Relaxed structures: amorphous C85Si10H5 at 2.680 g/cm³

A learned potential made each cell by melting and quenching, and DFT then relaxed it at 0 K.

A cell of the glass, at a fixed density (C89H6Si10), relaxed in r2SCAN+rVV10:
105
Lattice="9.4358 0 0 0 9.4358 0 0 0 9.4358" pbc="T T T"
C 1.229 3.877 0.028
H 2.797 6.022 0.119
C 2.414 3.11 0.218
C 6.183 0.256 0.265
C 4.683 0.53 0.356
C 5.766 4.22 0.411
Si 7.826 1.454 0.488
C 8.234 3.389 0.454
Si 0.012 8.663 0.49
H 0.186 6.14 0.684
C 4.415 4.168 0.84
C 2.72 1.955 0.938
C 4.182 1.565 1.093
C 0.138 3.939 1.075
C 7.046 4.133 1.173
C 4.478 7.149 1.155
C 2.845 8.691 1.328
C 9.15 5.448 1.394
C 7.672 5.528 1.389
Si 1.611 0.593 1.469
C 6.855 6.617 1.478
Si 7.191 8.488 1.574
C 5.459 6.412 1.74
C 3.389 7.604 1.96
C 3.821 4.668 2.054
Si 5.462 1.811 2.423
C 6.618 3.355 2.393
Si 9.153 1.389 2.507
C 2.507 4.733 2.489
Si 1.165 3.382 2.771
C 4.923 5.395 2.803
C 6.393 0.126 2.986
C 5.921 4.365 3.228
Si 0.129 5.908 3.186
H 2.36 1.225 3.353
C 2.078 5.877 3.428
C 3.173 7.053 3.396
H 1.222 8.36 3.572
Si 7.877 3.11 3.804
C 8.733 7.42 3.888
C 5.483 8.742 3.862
C 9.109 0.338 4.042
C 2.222 2.113 3.991
C 9.363 4.252 3.984
C 4.41 6.101 4.041
C 4.733 2.059 4.078
C 7.609 0.15 4.151
C 0.356 8.399 4.236
C 7.568 8.037 4.257
C 6.572 4.317 4.409
C 6.215 7.73 4.399
C 3.116 8.149 4.434
C 3.513 2.377 4.63
C 4.227 8.9 4.598
C 2.317 5.253 4.794
C 7.111 1.344 4.921
C 5.613 6.531 4.935
C 5.751 1.86 5.012
C 3.606 5.43 5.085
C 0.211 1.161 5.15
C 1.43 1.715 5.162
C 6.626 5.448 5.188
C 0.191 4.457 5.413
C 0.9 8.044 5.652
C 2.331 8.197 5.667
C 1.505 4.761 5.83
C 3.33 2.44 6.053
C 7.593 5.636 6.142
C 4.342 9.197 6.074
C 7.712 1.649 6.2
C 5.611 2.46 6.25
H 4.513 0.777 6.381
C 9.016 1.277 6.408
C 2.117 1.841 6.403
C 8.711 4.806 6.4
C 3.983 5.716 6.419
C 5.179 6.366 6.374
H 5.243 8.706 6.427
C 3.079 8.754 6.69
C 4.408 2.814 6.843
C 0.3 7.725 6.841
C 6.847 2.48 6.898
C 7.385 6.795 6.984
C 1.925 4.883 7.196
C 8.312 7.777 7.256
C 6.036 6.878 7.373
C 3.092 5.624 7.493
C 0.274 1.011 7.611
C 1.687 1.051 7.564
C 9.074 4.507 7.778
C 6.945 3.372 7.928
C 2.563 9.252 8.047
C 4.488 3.335 8.133
C 7.814 8.831 8.068
C 1 4.497 8.224
Si 1.464 7.717 8.349
C 5.591 7.718 8.369
C 8.158 3.822 8.504
C 8.755 0.435 8.617
C 5.78 3.73 8.556
C 6.512 8.759 8.63
C 3.066 6.576 8.655
C 4.268 7.592 9.116
C 3.652 3.67 9.179
C 3.601 8.976 9.308

A cell of the glass, at a fixed density (C88H6Si10), relaxed in r2SCAN+rVV10:
104
Lattice="9.4078 0 0 0 9.4078 0 0 0 9.4078" pbc="T T T"
Si 2.106 5.747 0.117
C 4.513 0.276 0.198
C 7.544 1.016 0.419
C 8.877 5.792 0.468
C 4.12 7.35 0.496
C 4.864 1.563 0.597
C 7.579 3.409 0.578
Si 4.314 4.607 0.617
C 0.944 7.939 0.625
Si 2.312 3.354 0.747
C 7.222 8.042 0.814
C 1.374 0.875 0.927
C 0.666 6.56 1.067
C 4.09 8.619 1.064
C 7.605 2.16 1.205
C 3.55 6.205 1.171
C 7.359 9.336 1.353
C 1.04 9.034 1.477
C 7.866 5.799 1.665
C 1.668 1.958 1.791
C 7.037 6.988 1.773
C 4.781 2.168 1.883
Si 6.84 4.27 2.023
C 5.078 3.644 2.117
C 3.944 8.576 2.509
C 7.676 1.843 2.633
C 0.652 6.349 2.57
C 7.548 0.377 2.684
Si 4.171 6.711 2.775
C 8.748 5.715 2.928
C 6.052 7.032 2.88
C 0.86 8.918 2.86
C 4.231 1.591 3.022
C 1.355 1.881 3.148
C 4.185 0.172 3.387
C 0.939 7.586 3.427
Si 1.839 4.855 3.481
C 0.663 0.711 3.601
C 4.565 3.91 3.568
C 7.753 2.651 3.79
C 3.671 5.168 3.786
C 7.22 4.083 3.89
C 7.953 9.117 3.92
C 3.748 2.624 3.986
C 2.036 2.841 4.08
C 8.366 5.126 4.099
C 6.292 7.411 4.161
H 2.149 0.392 4.626
H 5.709 0.404 4.642
C 8.929 0.598 4.618
C 7.596 7.972 4.558
C 5.76 4.008 4.698
C 1.316 7.297 4.706
C 4.761 9.288 4.804
C 8.074 1.877 4.996
C 1.311 5.818 5.048
C 3.845 5.514 5.175
C 5.253 7.885 5.173
C 4.134 2.242 5.401
C 9.174 5.379 5.415
C 5.187 5.185 5.541
C 2.477 0.115 5.618
C 1.798 2.796 5.571
C 5.607 2.757 5.69
C 3.923 0.694 5.796
H 9.235 4.426 5.945
C 8.203 7.648 5.891
C 1.882 8.116 5.853
C 6.794 1.762 5.978
C 2.585 5.769 6.039
C 9.264 0.433 6.113
H 6.431 0.746 6.081
C 8.912 1.986 6.34
C 3.115 2.849 6.354
C 8.601 6.429 6.37
C 0.743 2.771 6.453
C 5.308 7.366 6.495
C 1.289 9.379 6.544
C 5.749 5.931 6.576
H 5.481 3.212 6.681
C 8.308 8.844 6.71
C 2.306 7.029 6.794
C 4.071 0.885 7.297
C 7.665 2.051 7.303
Si 2.667 4.456 7.411
C 3.224 1.988 7.55
C 1.147 3.283 7.802
C 6.401 5.335 7.806
C 4.978 7.988 7.765
C 7.811 9.026 7.988
Si 7.329 3.71 8.137
C 1.831 6.957 8.057
C 1.391 9.361 8.068
Si 8.061 6.283 8.199
C 4.578 9.325 8.171
C 7.672 0.955 8.435
C 2.142 2.297 8.52
C 1.278 8.109 8.689
C 5.33 5.649 8.782
C 4.871 6.992 8.782
C 7.525 7.908 8.832
C 1.534 1.022 8.938
H 5.248 2.198 9.209
Si 9.351 4.047 9.176

A cell of the glass, at a fixed density (C89H6Si10), relaxed in r2SCAN+rVV10:
105
Lattice="9.4358 0 0 0 9.4358 0 0 0 9.4358" pbc="T T T"
C 1.248 7.375 0.376
C 7.861 7.032 0.469
Si 3.14 7.692 0.461
C 8.255 0.113 0.739
C 7.05 4.389 0.724
Si 6.335 6.088 0.732
C 7.444 8.445 0.894
C 2.475 3.299 0.983
H 5.053 3.475 1.079
C 8.463 2.595 1.191
Si 3.965 4.476 1.195
C 2.717 1.816 1.305
C 7.927 1.322 1.424
C 8.714 6.743 1.643
C 0.639 7.012 1.624
C 6.26 8.478 1.706
C 7.819 3.819 1.861
C 1.651 1.264 2.122
H 8.69 4.474 2.078
C 5.725 7.196 2.065
C 5.818 0.313 2.152
Si 1.599 4.409 2.17
C 3 8.615 2.16
Si 4.03 0.759 2.27
C 6.772 1.33 2.259
C 1.684 9.341 2.416
C 8.258 6.399 2.938
C 0.91 2.029 3.067
C 7.103 3.625 3.159
C 0.965 7.244 3.161
C 0.708 8.746 3.217
C 6.716 2.282 3.372
Si 4.057 5.452 3.419
C 6.986 5.956 3.432
C 5.691 6.598 3.454
Si 2.852 7.357 3.536
C 1.762 3.139 3.582
C 9.142 0.073 3.896
C 3.851 1.454 3.946
C 9.392 1.476 3.942
C 9.332 6.429 3.85
C 7.01 4.644 4.06
C 2.846 2.382 4.346
C 6.796 1.695 4.602
C 1.154 3.933 4.638
C 6.798 0.242 4.68
C 8.055 8.988 4.684
C 5.56 9.123 4.832
C 4.432 0.64 4.912
C 8.851 2.342 4.956
C 9.368 3.589 5.171
C 3.439 5.013 5.324
C 8.976 6.588 5.272
Si 5.482 7.294 5.311
H 0.906 8.183 5.33
C 6.913 4.764 5.52
C 3.492 7.61 5.478
C 2.677 2.727 5.658
C 2.213 4.164 5.667
C 8.259 7.948 5.673
C 7.579 2.187 5.809
C 2.989 6.353 5.9
H 1.206 1.215 6.021
C 0.295 7.61 6.011
C 8.21 5.596 6.104
C 3.734 0.626 6.151
C 4.53 4.457 6.178
C 5.664 5.405 6.2
C 7.422 3.604 6.432
C 8.807 4.237 6.395
C 3.122 8.799 6.367
C 7.138 7.618 6.617
C 3.419 2.082 6.71
C 7.681 1.092 6.846
C 1.578 4.845 6.842
C 1.963 6.162 6.836
C 0.767 0.865 6.944
C 4.507 3.191 6.903
C 8.889 0.638 7.29
C 7.595 6.333 7.334
C 1.189 7.379 7.261
C 2.114 8.604 7.32
C 0.426 4.199 7.428
C 6.536 0.511 7.517
C 6.412 8.526 7.544
C 6.241 5.497 7.603
C 5.556 2.839 7.743
C 6.703 3.881 7.774
C 1.625 0.353 8.076
C 5.571 1.358 8.091
H 2.511 4.007 8.349
C 5.39 7.889 8.326
C 0.523 3.465 8.601
H 3.261 5.615 8.576
C 5.362 6.363 8.635
C 8.496 6.775 8.558
C 0.413 7.247 8.562
C 4.467 0.718 8.713
Si 2.824 1.611 8.656
Si 0.018 9.259 8.847
C 4.41 8.73 8.898
C 1.977 3.29 8.981
C 7.52 3.819 9.011
C 8.777 3.087 9.282
C 3.982 5.962 9.329
